Relaxed structures from a DFT study of a free-standing (100) film of 6 cation layers cut from antipolar orthorhombic (Pbca) Hf0.5Zr0.5O2; indexed on a 10.0 × 5.2 × 5.1 Å cell, Hf and Zr in alternate planes, with 1 H2O taken up on each face per 27 Å² cell

They can include metastable forms, forms that only their symmetry keeps from distorting, and reference structures, such as a clean host or a free molecule. Many lattices were held, and may come from another functional. Learned potentials proposed many of the starting structures, and made any amorphous part.

A film (4 H, 6 Hf, 26 O and 6 Zr atoms), relaxed in r2SCAN+rVV10:
42
Lattice="5.0634 0 0 0 5.2385 0 0 0 31.3" pbc="T T F"
H 1.089 0.714 6.977
O 1.438 1.032 7.813
H 1.692 2.562 8.022
O 2.098 3.371 8.456
O 4.635 4.275 8.495
Hf 1.206 5.01 9.401
Zr 3.815 2.894 9.594
O 2.523 1.226 10.402
O 0.016 1.385 10.368
O 2.559 3.968 10.867
O 0.046 3.914 10.961
Zr 3.821 0.209 11.801
Hf 1.31 2.419 11.797
O 3.202 2.012 12.718
O 0.666 0.699 12.763
O 0.697 3.297 13.556
O 3.196 4.626 13.563
Zr 3.839 2.817 14.492
Hf 1.302 5.062 14.501
O 0.01 1.26 15.422
O 2.529 1.383 15.41
O 2.55 3.88 15.876
O 0.032 4.002 15.888
Zr 3.785 0.197 16.806
Hf 1.259 2.443 16.798
O 1.866 0.678 17.743
O 4.43 2.006 17.736
O 1.896 3.319 18.535
O 4.424 4.631 18.58
Zr 3.805 2.828 19.497
Hf 1.252 5.038 19.502
O 2.516 1.295 20.337
O 0.004 1.348 20.432
O 0.04 3.845 20.897
O 2.546 4.004 20.93
Zr 3.811 0.274 21.704
Hf 1.357 2.39 21.898
O 0.464 0.752 22.843
O 2.991 1.655 22.803
H 0.872 5.182 23.276
O 1.129 3.652 23.485
H 1.477 3.335 24.323

A film (4 H, 6 Hf, 26 O and 6 Zr atoms), relaxed in r2SCAN+rVV10:
42
Lattice="5.0634 0 0 0 5.2385 0 0 0 31.5" pbc="T T F"
H 3.479 1.875 7.024
O 3.886 1.601 7.85
H 4.223 0.095 8.095
O 4.655 4.546 8.542
O 2.115 3.685 8.563
Zr 3.695 2.884 9.433
Hf 1.237 4.989 9.744
O 2.501 1.251 10.459
O 5.043 1.392 10.488
O 0 3.888 10.96
O 2.52 3.955 11.067
Zr 3.802 0.213 11.903
Hf 1.257 2.418 11.884
O 0.65 0.657 12.838
O 3.147 1.967 12.835
O 0.642 3.283 13.629
O 3.181 4.609 13.681
Zr 3.798 2.799 14.591
Hf 1.277 5.041 14.596
O 5.048 1.239 15.509
O 2.492 1.36 15.518
O 2.513 3.858 15.985
O 0.006 3.98 15.976
Zr 3.762 0.18 16.903
Hf 1.219 2.422 16.899
O 4.377 1.991 17.812
O 1.854 0.665 17.866
O 1.844 3.278 18.656
O 4.412 4.587 18.66
Zr 3.756 2.834 19.592
Hf 1.237 5.039 19.61
O 5.039 1.338 20.426
O 2.495 1.27 20.536
O 5.055 3.873 21.039
O 2.514 4.013 21.004
Hf 1.257 2.372 21.751
Zr 3.859 0.268 22.061
O 0.375 1.069 22.931
O 2.899 1.93 22.954
H 3.326 2.719 23.402
O 3.647 4.23 23.646
H 4.045 4.505 24.476

A film (4 H, 6 Hf, 26 O and 6 Zr atoms), relaxed in r2SCAN+rVV10:
42
Lattice="5.0634 0 0 0 5.2385 0 0 0 31.4" pbc="T T F"
H 1.055 0.709 6.993
O 1.409 1.025 7.828
H 1.674 2.555 8.034
O 2.085 3.362 8.466
O 4.621 4.259 8.507
Hf 1.188 4.998 9.413
Zr 3.798 2.881 9.608
O 2.506 1.213 10.415
O 5.062 1.372 10.385
O 2.542 3.954 10.881
O 0.03 3.902 10.974
Zr 3.804 0.195 11.816
Hf 1.293 2.406 11.812
O 3.184 1.997 12.735
O 0.647 0.688 12.782
O 0.679 3.286 13.57
O 3.178 4.611 13.58
Zr 3.825 2.803 14.509
Hf 1.288 5.05 14.52
O 5.062 1.25 15.449
O 2.515 1.373 15.431
O 2.538 3.868 15.9
O 0.02 3.986 15.901
Zr 3.777 0.184 16.829
Hf 1.247 2.432 16.822
O 1.866 0.669 17.771
O 4.431 1.986 17.776
O 1.886 3.297 18.574
O 4.431 4.604 18.573
Zr 3.795 2.826 19.525
Hf 1.239 5.04 19.528
O 2.547 1.306 20.375
O 0.026 1.27 20.477
O 5.035 3.879 20.914
O 2.48 3.98 20.976
Hf 1.281 2.376 21.685
Zr 3.72 0.264 22.01
O 2.23 1.145 22.907
O 4.768 1.876 22.933
H 4.302 2.658 23.347
O 3.915 4.176 23.555
H 3.562 4.447 24.407
